Relaxed structures from a DFT study of gaseous InCl(NH3); name: amminechloroindium

They can include metastable forms and fragments. An ion may have rearranged or come apart. Learned potentials proposed many of the starting structures.

The neutral form of InCl(NH3) (1 Cl, 3 H, 1 In and 1 N atoms, singlet), relaxed in ωB97X-D3(BJ):
6
pbc="F F F"
In -1.424 -1.558 -0.038
Cl -0.176 -1.255 -2.138
N 0.214 0.512 0.56
H -0.195 1.422 0.737
H 0.634 0.519 -0.366
H 0.947 0.361 1.244

The cation of InCl(NH3) (1 Cl, 3 H, 1 In and 1 N atoms, charge +1, doublet), relaxed in ωB97X-D3(BJ):
6
pbc="F F F"
In -1.187 -1.201 -0.004
Cl -0.559 -1.735 -2.137
N 0.254 0.526 0.491
H -0.216 1.379 0.791
H 0.779 0.744 -0.356
H 0.929 0.287 1.216

The anion of InCl(NH3) (1 Cl, 3 H, 1 In and 1 N atoms, charge -1, doublet), relaxed in ωB97X-D3(BJ):
6
pbc="F F F"
In -0.032 -2.142 -0.43
Cl -0.592 -0.499 -2.334
N 0.174 0.932 0.795
H 1.058 0.436 0.858
H -0.097 0.897 -0.186
H -0.511 0.376 1.298
